Relaxed surfaces of Pt3CdO7 (R-3)

Miller indices refer to the conventional cell with roughly a = 8.2 Å, c = 15.6 Å. A slab's termination, or an adsorbate's site, needn't be the most stable one. Unless it was free, the lattice is the bulk crystal's, which may come from another functional.

A (0001) slab (6 Cd, 42 O and 18 Pt atoms), relaxed in r2SCAN:
66
Lattice="8.2325 0 0 -4.1162 7.1295 0 0 0 28.1684" pbc="T T F"
Cd 0 0 7.754
O 6.158 0.38 7.801
O 1.366 1.606 7.801
O 4.825 5.143 7.801
O 4.116 2.377 7.966
O -1.168 3.375 7.963
O 1.778 4.431 7.963
O -0.61 6.454 7.963
Pt 2.937 1.038 8.91
Pt 5.864 2.025 8.91
Pt 0.606 3.062 8.911
Pt 3.547 4.066 8.91
Pt -1.768 5.074 8.911
Pt 1.161 6.124 8.911
O 4.691 0.666 9.888
O -0.604 1.772 9.86
O 2.347 2.734 9.888
O 5.311 3.729 9.888
O 2.884 5.72 9.86
O -2.28 6.767 9.86
O 0 4.753 9.956
Cd 0 0 10.97
Cd 0 4.753 12.156
O 0.644 2.863 13.033
O -1.959 5.14 13.033
O 1.315 6.256 13.033
O 0 0 13.126
O 2.926 0.997 13.112
O 5.906 2.036 13.112
O 3.517 4.097 13.112
Pt 4.709 0.667 14.062
Pt -0.592 1.709 14.106
Pt 2.34 2.718 14.062
Pt 5.3 3.744 14.062
Pt 2.932 5.762 14.106
Pt -2.34 6.788 14.106
O 4.116 2.377 15.042
O 6.443 0.341 15.056
O 1.19 1.379 15.056
O -1.315 3.25 15.135
O 1.959 4.366 15.135
O 4.716 5.409 15.056
O -0.644 6.643 15.135
Cd 0 4.753 16.012
Cd 4.116 2.377 17.199
O 0 4.753 18.213
O 4.72 0.605 18.309
O -0.575 1.711 18.28
O 2.28 2.739 18.309
O 5.349 3.786 18.309
O 2.922 5.777 18.28
O -2.347 6.772 18.28
Pt 6.484 0.352 19.259
Pt 1.179 1.338 19.259
Pt -1.161 3.382 19.258
Pt 1.768 4.433 19.258
Pt 4.686 5.44 19.259
Pt -0.606 6.444 19.258
O 0 0 20.203
O 0.61 3.053 20.205
O -1.778 5.075 20.205
O 1.168 6.131 20.205
O 2.75 0.77 20.367
O 6.19 1.997 20.367
Cd 4.116 2.377 20.414
O 3.408 4.363 20.367
